Relaxed structures from a DFT study of an O vacancy holding one H in amorphous In-Ga-Zn oxide (In:Ga:Zn = 1:4:1)

They can include metastable forms and reference structures, such as a clean host or a free molecule. Learned potentials proposed many of the starting structures, and made any amorphous part.

A periodic cell (Ga48HIn12O101Zn12, charge -1), relaxed in HSE06:
174
Lattice="12.8 0 0 0 12.8 0 0 0 12.8" pbc="T T T"
O 5.443 0.035 0.17
O 7.544 4.595 0.154
O 0.005 3.871 0.322
Zn 11.925 5.648 0.289
O 11.129 10.736 0.322
O 2.729 5.88 0.368
O 8.484 9.948 0.393
Ga 5.367 1.916 0.536
O 11.839 1.225 0.563
O 9.617 2.956 0.56
O 5.161 3.955 0.613
In 6.979 11.42 0.628
Zn 1.712 7.554 0.788
Ga 1.483 10.587 0.858
Ga 2.649 0.754 1.127
O 10.29 5.594 1.241
Zn 8.695 1.397 1.265
Zn 1.434 4.628 1.341
O 10.781 8.368 1.332
Ga 4.286 8.879 1.373
O 7.881 6.89 1.552
O 2.832 11.804 1.619
O 6.81 2.126 1.704
Ga 9.844 10.004 1.664
In 4.213 5.404 1.827
O 0.363 6.441 1.754
O 2.495 9.103 1.78
O 5.68 10.039 1.788
O 4.101 1.607 1.928
Ga 6.924 4.051 1.881
O 4.988 7.28 1.882
Ga 10.017 3.981 2.033
O 1.481 1.804 2.13
Ga 9.589 7.162 2.137
Ga 12.455 1.795 2.204
O 0.524 11.119 2.489
Zn 6.709 7.923 2.623
O 7.117 12.118 2.617
O 11.51 3.253 2.933
O 2.608 4.396 2.904
O 10.12 11.337 2.94
O 8.451 4.087 2.992
O 8.827 8.876 2.981
O 9.327 1.209 3.09
O 5.682 4.667 3.147
In 5.655 0.933 3.242
Ga 12.396 6.962 3.344
Ga 2.153 11.597 3.327
Ga 11.84 11.505 3.536
O 12.067 0.634 3.627
Ga 6.046 10.627 3.606
O 10.56 6.626 3.712
In 2.617 2.419 3.937
O 0.119 8.633 3.878
Ga 8.466 12.507 3.921
O 4.917 12 4.149
O 6.018 8.834 4.181
O 3.129 7.341 4.334
Ga 10.595 1.362 4.422
Ga 1.937 8.713 4.37
O 2.833 10.301 4.392
O 2.184 0.222 4.545
Zn 8.245 2.929 4.51
Zn 12.322 4.117 4.497
Zn 2.298 5.605 4.516
O 7.236 1.193 4.627
O 4.632 2.376 4.6
O 0.36 5.856 4.628
Ga 8.859 9.435 4.726
O 7.69 10.933 4.795
Ga 5.196 4.3 4.903
O 0.936 2.913 5.091
O 10.567 9.841 5.235
O 12.615 11.245 5.196
O 10.111 2.808 5.404
O 9.723 0.038 5.463
Ga 9.926 6.693 5.458
O 3.488 4.554 5.723
O 5.856 5.986 5.661
O 8.478 7.811 5.655
In 4.873 7.876 5.653
Ga 12.249 9.209 5.688
O 6.762 3.595 5.819
In 3.783 11.56 5.908
Ga 0.905 12.584 5.863
O 9.096 5.187 6.149
O 1.22 8.769 6.155
In 6.044 1.609 6.313
O 11.414 7.423 6.301
O 5.389 10.325 6.384
O 11.965 4.466 6.562
Ga 7.264 5.252 6.576
Ga 7.076 11.071 6.782
Zn 10.438 11.086 6.772
O 4.401 0.47 6.944
Ga 0.317 2.822 6.873
Ga 12.677 6.199 6.908
O 0.132 0.974 6.972
O 1.947 11.527 6.978
O 7.361 0.05 7.128
Ga 10.112 3.742 7.05
O 8.629 10.056 7.07
Ga 9.088 0.697 7.159
O 1.698 6.288 7.206
Ga 2.501 8.066 7.337
Ga 7.965 8.376 7.407
Ga 2.911 4.874 7.455
O 6.172 8.039 7.598
O 11.98 9.934 7.656
O 8.764 2.429 7.779
O 1.719 3.475 7.932
O 10.338 12.541 8.07
Ga 5.08 9.575 8.245
Ga 0.935 10.591 8.207
O 11.605 2.63 8.271
O 5.87 2.23 8.38
O 7.22 5.542 8.396
H 3.804 10.469 8.45
O 10.091 4.818 8.633
O 9.127 7.593 8.595
O 6.605 10.562 8.627
Ga 4.496 0.967 8.683
O 12.305 6.923 8.712
O 3.924 5.389 8.847
In 10.985 8.485 8.799
O 1.77 9.089 8.854
In 11.975 0.61 9.024
Zn 5.526 6.492 8.977
Ga 7.505 2.281 9.237
Ga 8.77 5.896 9.345
O 2.994 1.614 9.507
Ga 11.397 3.954 9.543
O 0.528 11.884 9.456
Ga 1.49 3.129 9.748
O 4.755 8.39 9.784
O 7.918 0.616 9.938
Ga 6.872 11.781 9.919
O 0.252 4.606 9.977
O 5.174 12.667 9.982
Ga 0.404 6.437 10.23
O 8.547 11.064 10.515
O 0.337 1.89 10.572
O 7.713 3.46 10.623
O 2.084 7.023 10.605
In 2.744 9.027 10.748
O 10.454 9.015 10.759
Zn 1.675 12.438 10.908
O 10.978 0.163 11.001
O 5.543 5.718 11.035
Ga 3.628 2.224 11.112
O 10.714 3.319 11.099
O 2.64 3.745 11.086
In 3.489 5.645 11.104
O 9.072 5.767 11.14
Ga 9.181 12.701 11.113
O 3.041 11.035 11.242
O 7.428 8.195 11.312
Ga 5.731 8.877 11.282
Ga 8.775 9.501 11.411
O 5.388 2.407 11.485
O 6.033 10.732 11.49
Ga 4.537 11.99 11.607
Ga 6.194 4.137 11.699
O 12.208 6.885 11.685
Ga 9.083 3.985 11.867
O 2.958 0.856 12.124
Ga 12.117 2.546 12.052
O 4.234 8.631 12.323
In 11.785 8.83 12.357
O 1.059 9.157 12.438
Zn 7.838 6.611 12.462
O 0.791 12.008 12.6
Ga 11.802 12.313 12.559
O 8.503 0.016 12.797
